Relaxed point defects in Li4Ag2As3Na3 (Cc)

Each is one defect in a periodic cell, named by the atoms that it adds and removes. Nearby atoms may have rearranged, and its site needn't be the most stable one. Unless it was free, the lattice is the bulk crystal's, which may come from another functional.

One interstitial H atom (Ag12As18HLi24Na18, charge +1), loosely relaxed in r2SCAN+rVV10:
73
Lattice="1.3257 6.859 7.4588 1.3257 -6.859 7.4588 10.5313 0 -7.4398" pbc="T T T"
Na 10.492 -1.011 -4.69
Li 9.278 1.128 -3.704
As 7.917 -1.13 -2.765
Li 10.621 -1.196 -1.884
Li 6.361 1.225 -1.871
Li 10.49 3.441 -1.829
Na 8.921 1.064 -1.046
Na 9.2 -3.383 -0.912
Na 5.357 -1.089 -0.866
Ag 11.447 1.154 -0.136
Li 7.916 -1.165 0.03
Ag 3.898 1.175 -0.008
Ag 7.936 3.47 0.045
As 6.616 -3.376 0.921
As 10.509 -1.161 0.922
As 2.602 -1.145 0.912
As 10.626 3.483 0.937
As 10.591 -5.774 0.979
As 6.613 1.08 0.962
Li 9.278 1.231 1.83
Li 1.415 1.251 1.807
Li 9.214 -3.41 1.879
Li 5.167 -1.205 1.935
Li 5.269 3.419 1.877
Li 9.122 5.649 1.937
Na 3.932 -3.515 2.834
Na 7.881 -1.076 2.758
Na 4.028 1.128 2.809
Na 11.918 1.152 2.761
Na 8.114 -5.718 2.873
Na 11.799 -3.497 2.861
Na 7.851 3.365 2.876
Ag 6.607 -3.413 3.724
Li 6.599 1.101 3.744
Ag 2.637 3.444 3.75
Ag 10.555 3.462 3.736
Ag 2.628 -1.154 3.773
Ag 10.536 -1.101 3.772
Ag 6.588 5.761 3.754
As 5.21 -5.714 4.628
As 1.376 -3.538 4.629
As 1.299 1.139 4.619
As 9.188 1.151 4.643
As 9.273 -3.519 4.654
As 5.297 -1.117 4.712
As 5.327 3.328 4.651
Li 3.87 1.209 5.537
Li 3.921 -3.377 5.613
Li 8.037 -1.185 5.565
Li 11.746 1.219 5.588
Li 7.894 3.456 5.621
Li 4.056 5.632 5.584
Na 2.573 -5.771 6.469
Na 6.597 -3.379 6.539
Na 6.568 1.107 6.483
Na 2.664 -1.056 6.61
Na 10.638 -1.084 6.601
Na 2.585 3.448 6.578
Li 5.315 -1.24 7.396
Ag 5.293 3.504 7.446
Li 1.362 5.737 7.449
Ag 1.347 -3.409 7.466
Ag 9.2 1.174 7.496
As 4.009 -3.371 8.369
As 7.887 -1.157 8.369
As 3.948 1.069 8.392
H 5.415 0.432 8.477
Li 2.537 -1.281 9.426
Li 6.931 1.231 9.422
Li 2.623 3.642 9.446
Na 5.27 -1.12 10.231
Li 3.955 1.091 11.24
As 2.667 -1.12 12.147

One interstitial H atom (Ag12As18HLi24Na18, charge -1), loosely relaxed in r2SCAN+rVV10:
73
Lattice="1.3257 6.859 7.4588 1.3257 -6.859 7.4588 10.5313 0 -7.4398" pbc="T T T"
Na 10.727 -1.268 -4.81
Li 9.307 1.084 -3.696
As 7.879 -1.062 -2.771
Li 10.655 -1.112 -1.918
Li 6.466 1.29 -1.809
Li 10.567 3.421 -1.84
Na 5.315 -1.011 -1.017
Na 9.005 -3.096 -0.926
Na 9.073 1.161 -0.8
Ag 11.774 1.17 -0.163
Ag 7.868 3.614 -0.157
Ag 11.84 -3.414 0.048
Li 7.81 -1.034 -0.031
Ag 3.91 1.201 -0.016
As 10.403 -1.217 0.832
As 10.506 3.579 0.849
As 6.64 -3.333 0.859
As 2.65 -1.096 0.858
As 6.561 1.112 0.904
As 10.636 -5.827 1.131
Li 5.125 -1.179 1.819
Li 1.43 1.234 1.783
Li 5.284 3.444 1.778
Li 9.287 -3.483 1.862
Li 9.146 5.681 1.925
Li 10.146 1.145 2.058
H 11.88 1.067 2.199
Na 3.581 -3.399 2.599
Na 7.8 -1.043 2.599
Na 7.943 3.165 2.602
Na 12.041 -3.329 2.818
Na 4.038 1.159 2.77
Na 7.946 -5.722 2.938
Ag 6.341 -3.397 3.571
Ag 10.295 -1.286 3.639
Ag 6.493 5.622 3.58
Li 6.602 1.1 3.703
Ag 10.473 3.534 3.719
Ag 2.722 -1.056 3.917
Ag 2.744 3.354 3.987
Na 11.897 0.967 4.16
As 5.388 3.303 4.548
As 5.249 -5.729 4.564
As 9.277 -3.565 4.599
As 1.302 1.127 4.594
As 1.369 -3.479 4.684
As 5.344 -1.093 4.653
As 9.184 1.153 4.712
Li 3.94 -3.392 5.494
Li 8.039 -1.226 5.503
Li 7.835 3.515 5.453
Li 4.053 5.617 5.5
Li 3.872 1.234 5.624
Li 11.625 1.691 6.319
Na 2.641 -5.769 6.409
Na 6.51 -3.344 6.437
Na 6.637 1.085 6.44
Na 10.7 -1.028 6.503
Na 2.754 -1.148 6.743
Na 2.676 3.549 6.848
Ag 5.432 3.483 7.309
Li 5.353 -1.087 7.401
Li 1.36 5.772 7.434
Ag 9.243 1.213 7.567
As 4.013 -3.386 8.326
As 7.88 -1.112 8.3
As 4.117 1.121 8.3
Li 6.648 1.255 9.277
Li 2.138 -0.46 9.431
Li 2.115 2.561 9.505
Na 5.061 -1.188 10.083
Li 4.092 1.09 11.092
As 2.777 -1.255 12.196

One interstitial H atom (Ag24As36HLi48Na36, atomic moments summing to 0.5 μB), relaxed in r2SCAN+rVV10:
145
Lattice="-9.2304 -6.859 -7.4716 -9.2304 6.859 -7.4716 5.2533 0 -14.905" pbc="T T T"
Li -11.779 1.163 -28.018
Ag -11.006 -1.222 -26.366
H -9.194 -1.332 -26.214
As -11.922 1.137 -25.213
As -7.881 3.38 -25.183
As -7.6 -1.062 -24.961
Li -9.264 1.382 -24.039
Na -10.378 -1.069 -23.54
Na -6.581 -3.315 -23.251
Na -6.548 1.15 -23.298
Ag -11.853 1.106 -22.372
Ag -7.979 3.45 -22.381
Li -7.878 -1.086 -22.326
Ag -3.919 1.157 -22.32
As -9.198 -3.338 -21.472
As -13.259 -1.136 -21.489
As -5.295 3.497 -21.477
As -5.299 -5.724 -21.423
As -5.297 -1.132 -21.419
As -9.216 1.109 -21.385
Li -10.673 -1.183 -20.605
Li -6.603 -3.421 -20.485
Li -6.49 1.208 -20.505
Li -2.749 3.443 -20.514
Li -2.754 -1.213 -20.418
Na -4.33 5.787 -19.75
Na -3.982 -3.515 -19.558
Na -7.966 -1.088 -19.629
Na -11.817 1.112 -19.523
Na -3.904 1.109 -19.495
Na -8.001 3.325 -19.547
Ag -1.288 -3.451 -18.657
Ag -9.263 -3.405 -18.658
Li -5.3 -5.709 -18.627
Ag -13.243 -1.156 -18.638
Ag -5.31 -1.183 -18.616
Li -9.25 1.095 -18.633
Li -1.33 1.089 -18.621
Ag -5.333 3.401 -18.626
As -6.578 -3.504 -17.732
As -10.541 -1.098 -17.676
As -2.625 -1.111 -17.654
As -6.668 1.126 -17.73
As -14.54 1.153 -17.747
As 1.253 1.155 -17.731
As -2.651 3.325 -17.731
As -10.523 3.353 -17.744
As -6.606 5.76 -17.687
Li -3.875 5.643 -16.856
Li -11.896 -3.386 -16.8
Li -4.019 -3.409 -16.785
Li -7.821 -1.212 -16.814
Li 0.071 -1.186 -16.799
Li -7.927 3.44 -16.772
Li -8.032 -5.647 -16.723
Li -11.983 1.215 -16.736
Li -4.119 1.208 -16.723
Li 0.048 3.368 -16.722
Na -5.296 -5.778 -15.901
Na -9.273 1.078 -15.912
Na -1.423 1.108 -15.876
Na -9.282 -3.348 -15.838
Na -1.449 -3.294 -15.822
Na -13.153 -1.088 -15.805
Na -5.235 -1.123 -15.774
Na 2.677 -1.11 -15.803
Na -5.308 3.509 -15.79
Ag -10.573 3.409 -14.953
Ag -2.585 3.552 -14.959
Ag -6.608 -3.45 -14.928
Li -10.562 -1.114 -14.893
Li -2.669 -1.087 -14.897
Ag -6.632 1.167 -14.894
Ag 1.267 1.187 -14.906
Li -6.606 5.753 -14.936
Ag -14.526 1.158 -14.756
As -15.941 -1.147 -14.18
As -7.901 -5.752 -13.955
As -3.929 -3.368 -14.014
As -11.844 -3.346 -13.994
As -7.956 -1.144 -14.003
As -0.1 -1.127 -14.008
As -7.887 3.509 -14.02
As -11.855 1.092 -13.922
As -3.941 1.124 -13.945
Li -5.163 -5.638 -13.086
Li -9.1 1.216 -13.077
Li -1.232 1.228 -13.075
Li -9.237 -3.415 -13.047
Li -1.366 -3.445 -13.041
Li -13.359 -1.26 -12.987
Li -5.388 -1.207 -12.994
Li 2.344 -1.216 -13.039
Li -13.253 3.325 -13.02
Li -5.304 3.437 -13.033
Na -2.686 -1.083 -12.18
Na -6.641 5.795 -12.212
Na -6.625 -3.505 -12.11
Na -10.568 -1.073 -12.143
Na -6.497 1.138 -12.06
Na 1.354 1.147 -12.05
Na -10.598 3.376 -12.139
Na -2.695 3.381 -12.128
Na -14.451 0.969 -11.877
Li -7.884 -5.734 -11.19
Ag -11.872 -3.426 -11.188
Ag -3.953 -3.42 -11.187
Ag -0.047 -1.158 -11.161
Li -3.93 1.128 -11.185
Ag -7.911 3.452 -11.214
Ag -7.914 -1.144 -11.15
Li -11.785 1.143 -11.146
As -9.16 -3.496 -10.282
As -9.222 1.184 -10.274
As -1.369 1.156 -10.274
As -5.233 3.362 -10.284
As -9.221 5.775 -10.253
As -5.233 -1.098 -10.212
Li -2.546 -1.221 -9.358
Li -10.537 3.48 -9.358
Li -6.511 5.646 -9.421
Li -10.644 -5.621 -9.278
Li -6.594 -3.414 -9.343
Li -10.273 -1.165 -9.293
Li -6.685 1.237 -9.274
Na -7.895 -5.753 -8.48
Na -3.985 1.088 -8.458
Na -4.024 -3.377 -8.354
Na -7.946 3.513 -8.393
Na -7.738 -1.116 -8.302
Na 0.042 -1.125 -8.324
Ag -9.176 -3.423 -7.479
Ag -5.265 3.421 -7.468
Li -9.233 5.769 -7.538
Li -5.21 -1.112 -7.441
Ag -1.356 1.168 -7.43
As -2.679 -1.149 -6.553
As -6.551 -3.353 -6.545
As -6.549 1.102 -6.475
Li -3.829 1.227 -5.619
Li -0.122 -1.196 -5.541
Na -5.293 -1.091 -4.728
Na -1.219 1.146 -4.597
Na -5.378 3.343 -4.633
Ag -2.652 -1.135 -3.738
